Relaxed structures: Ca(111) on Al-ended Ti3AlC2(0001) (312 MAX structure)

The metal film is strained to fit the substrate, and the learned potential PET-MAD placed it. DFT then relaxed the substrate's upper half and the film's two nearest planes, with the rest of the film rigid.

The strained film alone (28 Ca atoms), relaxed in r2SCAN+rVV10:
28
Lattice="0 -10.6137 0 9.1918 -5.3069 0 0 0 39.6636" pbc="T T F"
Ca 7.619 -14.962 24.569
Ca 6.347 -11.17 24.599
Ca 2.336 -10.455 24.599
Ca 8.956 -8.108 24.598
Ca 4.962 -7.337 24.6
Ca 1.012 -6.617 24.599
Ca 3.69 -3.631 24.6
Ca 5.867 -13.435 27.719
Ca 8.485 -10.388 27.738
Ca 4.544 -9.642 27.719
Ca 0.599 -8.89 27.722
Ca 7.168 -6.601 27.721
Ca 3.219 -5.855 27.741
Ca 1.927 -2.067 27.739
Ca 8.034 -12.656 30.895
Ca 4.095 -11.898 30.895
Ca 6.721 -8.865 30.895
Ca 2.781 -8.107 30.895
Ca 5.408 -5.074 30.895
Ca 1.468 -4.316 30.895
Ca 0.155 -0.526 30.895
Ca 7.596 -14.93 34.098
Ca 6.283 -11.139 34.098
Ca 2.344 -10.381 34.098
Ca 8.909 -8.107 34.098
Ca 4.97 -7.349 34.098
Ca 1.031 -6.591 34.098
Ca 3.657 -3.558 34.098

The substrate's slab alone (24 Al, 48 C and 72 Ti atoms), relaxed in r2SCAN+rVV10:
144
Lattice="0 -10.6137 0 9.1918 -5.3069 0 0 0 39.6636" pbc="T T F"
Ti 4.596 -11.498 5.5
Ti 7.66 -11.498 5.5
Ti 0 -8.845 5.5
Ti 3.064 -8.845 5.5
Ti 6.128 -8.845 5.5
Ti 1.532 -6.191 5.5
Ti 4.596 -6.191 5.5
Ti 7.66 -6.191 5.5
Ti 0 -3.538 5.5
Ti 3.064 -3.538 5.5
Ti 6.128 -3.538 5.5
Ti 1.532 -0.884 5.5
C 6.128 -12.383 6.523
C 1.532 -9.729 6.523
C 4.596 -9.729 6.523
C 7.66 -9.729 6.523
C 0 -7.076 6.523
C 3.064 -7.076 6.523
C 6.128 -7.076 6.523
C 1.532 -4.423 6.523
C 4.596 -4.423 6.523
C 7.66 -4.423 6.523
C 0 -1.769 6.523
C 3.064 -1.769 6.523
Ti 7.66 -13.268 7.852
Ti 3.064 -10.614 7.852
Ti 6.128 -10.614 7.852
Ti 1.532 -7.961 7.852
Ti 4.596 -7.961 7.852
Ti 7.66 -7.961 7.852
Ti 0 -5.307 7.852
Ti 3.064 -5.307 7.852
Ti 6.128 -5.307 7.852
Ti 1.532 -2.654 7.852
Ti 4.596 -2.654 7.852
Ti 0 0 7.852
C 4.596 -11.499 9.13
C 7.66 -11.499 9.13
C 0 -8.845 9.13
C 3.064 -8.845 9.13
C 6.128 -8.845 9.13
C 1.532 -6.192 9.13
C 4.596 -6.192 9.13
C 7.66 -6.192 9.13
C 0 -3.538 9.13
C 3.064 -3.538 9.13
C 6.128 -3.538 9.13
C 1.532 -0.885 9.13
Ti 6.128 -12.383 10.205
Ti 1.532 -9.73 10.205
Ti 4.596 -9.73 10.205
Ti 7.659 -9.73 10.205
Ti 0 -7.076 10.205
Ti 3.064 -7.076 10.205
Ti 6.128 -7.076 10.205
Ti 1.532 -4.423 10.205
Ti 4.596 -4.423 10.205
Ti 7.659 -4.423 10.205
Ti 0 -1.769 10.205
Ti 3.064 -1.769 10.205
Al 7.66 -13.267 12.492
Al 3.064 -10.614 12.492
Al 6.128 -10.614 12.492
Al 1.532 -7.96 12.492
Al 4.596 -7.96 12.492
Al 7.66 -7.96 12.492
Al 0 -5.307 12.492
Al 3.064 -5.307 12.492
Al 6.128 -5.307 12.492
Al 1.532 -2.653 12.492
Al 4.596 -2.653 12.492
Al 0 0 12.492
Ti 6.128 -12.383 14.775
Ti 1.532 -9.729 14.775
Ti 4.596 -9.729 14.775
Ti 7.66 -9.729 14.775
Ti 0 -7.076 14.775
Ti 3.064 -7.076 14.775
Ti 6.128 -7.076 14.775
Ti 1.532 -4.423 14.775
Ti 4.596 -4.423 14.775
Ti 7.66 -4.423 14.775
Ti 0 -1.769 14.775
Ti 3.064 -1.769 14.775
C 4.596 -11.498 15.848
C 7.66 -11.498 15.848
C 0 -8.845 15.848
C 3.064 -8.845 15.848
C 6.128 -8.845 15.848
C 1.532 -6.191 15.848
C 4.596 -6.191 15.848
C 7.66 -6.191 15.848
C 0 -3.538 15.848
C 3.064 -3.538 15.848
C 6.128 -3.538 15.848
C 1.532 -0.884 15.848
Ti 7.66 -13.267 17.145
Ti 3.064 -10.614 17.145
Ti 6.128 -10.614 17.145
Ti 1.532 -7.96 17.145
Ti 4.596 -7.96 17.145
Ti 7.66 -7.96 17.145
Ti 0 -5.307 17.145
Ti 3.064 -5.307 17.145
Ti 6.128 -5.307 17.145
Ti 1.532 -2.653 17.145
Ti 4.596 -2.653 17.145
Ti 0 0 17.145
C 6.128 -12.383 18.424
C 1.532 -9.729 18.424
C 4.596 -9.729 18.424
C 7.66 -9.729 18.424
C 0 -7.076 18.424
C 3.064 -7.076 18.424
C 6.128 -7.076 18.424
C 1.532 -4.423 18.424
C 4.596 -4.423 18.424
C 7.66 -4.423 18.424
C 0 -1.769 18.424
C 3.064 -1.769 18.424
Ti 4.596 -11.498 19.513
Ti 7.66 -11.498 19.513
Ti 0 -8.845 19.513
Ti 3.064 -8.845 19.513
Ti 6.128 -8.845 19.513
Ti 1.532 -6.191 19.513
Ti 4.596 -6.191 19.513
Ti 7.66 -6.191 19.513
Ti 0 -3.538 19.513
Ti 3.064 -3.538 19.513
Ti 6.128 -3.538 19.513
Ti 1.532 -0.884 19.513
Al 7.659 -13.267 21.748
Al 3.064 -10.614 21.748
Al 6.128 -10.614 21.748
Al 1.532 -7.96 21.748
Al 4.596 -7.96 21.748
Al 7.659 -7.96 21.748
Al 0 -5.307 21.748
Al 3.064 -5.307 21.748
Al 6.128 -5.307 21.748
Al 1.532 -2.653 21.748
Al 4.596 -2.653 21.748
Al 0 0 21.748

The strained film alone (28 Ca atoms), relaxed in r2SCAN+rVV10:
28
Lattice="0 -10.6137 0 9.1918 -5.3069 0 0 0 39.6636" pbc="T T F"
Ca 7.589 -14.916 24.072
Ca 6.276 -11.126 24.072
Ca 2.336 -10.368 24.072
Ca 8.902 -8.093 24.072
Ca 4.963 -7.335 24.072
Ca 1.023 -6.577 24.072
Ca 3.65 -3.545 24.072
Ca 5.843 -13.409 27.191
Ca 8.47 -10.376 27.191
Ca 4.53 -9.618 27.191
Ca 0.591 -8.86 27.191
Ca 7.157 -6.586 27.191
Ca 3.217 -5.828 27.191
Ca 1.904 -2.037 27.191
Ca 8.031 -12.653 30.389
Ca 4.091 -11.894 30.389
Ca 6.717 -8.862 30.389
Ca 2.778 -8.104 30.389
Ca 5.404 -5.071 30.389
Ca 1.465 -4.313 30.389
Ca 0.152 -0.523 30.389
Ca 7.593 -14.927 33.593
Ca 6.28 -11.136 33.593
Ca 2.34 -10.378 33.593
Ca 8.906 -8.104 33.593
Ca 4.967 -7.346 33.593
Ca 1.027 -6.588 33.593
Ca 3.654 -3.555 33.593
